Relaxed structures: Al0.9375Ga0.0625P0.75Sb0.25/GaP on GaP(110)

Each layer is strained to the substrate's lattice, and an alloy is one quasirandom cell.

Bulk Al0.9375Ga0.0625P0.75Sb0.25, strained in its (110) plane (15 Al, 1 Ga, 12 P and 4 Sb atoms), relaxed in r2SCAN+rVV10:
32
Lattice="7.6863 0 0 0 10.87 0 0 0 8.155" pbc="T T T"
Al 0.021 0.06 1.025
P 1.845 4.007 1.033
Al 3.843 5.207 1.017
Al 0.027 5.505 1.037
P 1.851 9.522 1.043
P 5.833 9.526 1.04
P 5.861 4.03 1.065
Al 3.822 10.75 1.157
Al 5.788 2.586 2.924
P 0.022 1.286 3.035
P 3.81 1.308 3.027
Al 1.878 2.702 3.044
P 0.03 6.792 3.038
Sb 3.831 6.811 3.026
Al 1.761 8.304 3.044
Al 5.94 8.269 3.058
Al 3.847 10.788 4.944
Al 0 0.093 5.088
P 1.792 3.993 5.075
Sb 5.82 4.007 5.078
Al 3.658 5.33 5.1
Al 0.114 5.623 5.09
P 1.857 9.537 5.074
P 5.836 9.531 5.071
Sb 3.832 1.285 7.148
Ga 1.782 2.798 7.137
Al 5.912 8.304 7.131
P 0.032 1.277 7.157
P 0.029 6.819 7.161
Sb 3.833 6.813 7.168
Al 1.791 8.338 7.152
Al 5.937 2.719 7.295

A superlattice of the two layers (30 Al, 34 Ga, 56 P and 8 Sb atoms), relaxed in r2SCAN:
128
Lattice="7.6863 0 0 0 10.87 0 0 0 31.6825" pbc="T T T"
Al 3.84 5.314 0.884
Al 0.005 0.02 0.993
P 5.789 4.016 0.989
P 1.902 9.54 0.99
Al 3.832 10.868 1.023
P 1.898 4.014 1.058
Al 0.005 5.423 1.072
P 5.78 9.535 1.05
Al 5.774 2.589 2.867
P 0.024 1.29 2.988
P 3.808 1.306 2.983
Al 1.895 2.708 3.046
P 0.035 6.817 3.012
Sb 3.828 6.824 2.967
Al 1.777 8.339 3.009
Al 5.926 8.286 3.061
Al 3.847 10.788 4.898
Sb 5.831 4.018 5.021
Al 3.66 5.328 5.036
P 1.851 9.553 5.046
Al 7.685 0.116 5.056
P 1.786 4.005 5.059
Al 0.117 5.647 5.06
P 5.84 9.548 5.06
P 0.031 1.295 7.127
Sb 3.835 1.301 7.095
Ga 1.784 2.811 7.114
P 0.029 6.832 7.131
Sb 3.835 6.813 7.112
Al 1.795 8.345 7.116
Al 5.911 8.311 7.105
Al 5.937 2.739 7.251
Al 0.02 0.067 9.143
Al 3.843 5.231 9.141
P 1.849 4.026 9.155
P 5.857 4.046 9.18
Al 0.026 5.515 9.151
P 1.857 9.532 9.158
P 5.829 9.538 9.156
Al 3.824 10.768 9.262
Al 5.791 2.602 11.041
P 0.023 1.301 11.148
P 3.813 1.325 11.131
P 0.03 6.807 11.143
Al 1.881 2.713 11.152
Sb 3.834 6.815 11.176
Al 1.766 8.316 11.16
Al 5.94 8.282 11.167
Al 3.846 10.803 13.044
Al 7.685 0.127 13.214
P 1.789 3.996 13.177
Sb 5.832 4.003 13.213
Al 3.662 5.315 13.249
Al 0.117 5.633 13.186
P 1.852 9.564 13.178
P 5.839 9.559 13.163
Sb 3.832 1.303 15.246
P 0.035 6.844 15.236
Al 5.91 8.312 15.199
Al 1.797 8.362 15.249
P 0.033 1.298 15.306
Ga 1.792 2.824 15.25
Sb 3.831 6.829 15.305
Al 5.927 2.736 15.453
Ga 0.014 0.029 17.311
P 1.875 4.08 17.253
P 5.814 4.099 17.345
Ga 0.012 5.513 17.251
P 1.879 9.497 17.317
P 5.81 9.501 17.257
Ga 3.835 5.359 17.4
Ga 3.833 10.766 17.388
P 3.846 1.359 19.226
P 7.683 1.357 19.237
Ga 1.907 2.709 19.187
Ga 5.779 2.716 19.245
P -0.001 6.782 19.225
Ga 1.911 8.123 19.225
Ga 5.777 8.137 19.19
P 3.845 6.781 19.257
P 1.928 4.062 21.128
Ga 0 5.411 21.143
P 1.928 9.5 21.14
P 5.758 9.499 21.124
Ga 0.001 10.848 21.144
Ga 3.842 0.004 21.153
P 5.759 4.065 21.167
Ga 3.843 5.431 21.173
P 0.001 1.341 23.066
P 3.843 1.346 23.084
Ga 1.92 2.704 23.061
Ga 5.767 2.7 23.079
P 0.001 6.781 23.065
P 3.842 6.786 23.084
Ga 1.921 8.144 23.069
Ga 5.765 8.144 23.06
P 1.919 4.058 24.994
P 5.767 4.06 24.997
Ga 0 5.424 24.997
Ga 3.843 5.416 24.991
P 1.919 9.498 24.996
P 5.767 9.498 24.994
Ga 0.001 10.858 24.992
Ga 3.842 10.855 25.004
P 0 1.336 26.921
P 3.842 1.34 26.93
Ga 1.919 2.702 26.927
Ga 5.767 2.699 26.916
P 0 6.779 26.929
P 3.841 6.784 26.896
Ga 1.92 8.139 26.919
Ga 5.765 8.139 26.923
P 5.761 4.071 28.822
Ga 3.842 5.432 28.805
Ga 0.001 10.836 28.84
P 1.923 4.067 28.853
Ga 7.685 5.424 28.859
P 1.923 9.482 28.853
P 5.761 9.484 28.863
Ga 3.841 10.851 28.855
P 7.681 1.347 30.739
Ga 5.773 2.702 30.724
P 3.845 6.768 30.73
P 3.845 1.349 30.773
Ga 1.91 2.694 30.773
P 7.682 6.766 30.809
Ga 1.918 8.123 30.782
Ga 5.766 8.138 30.807
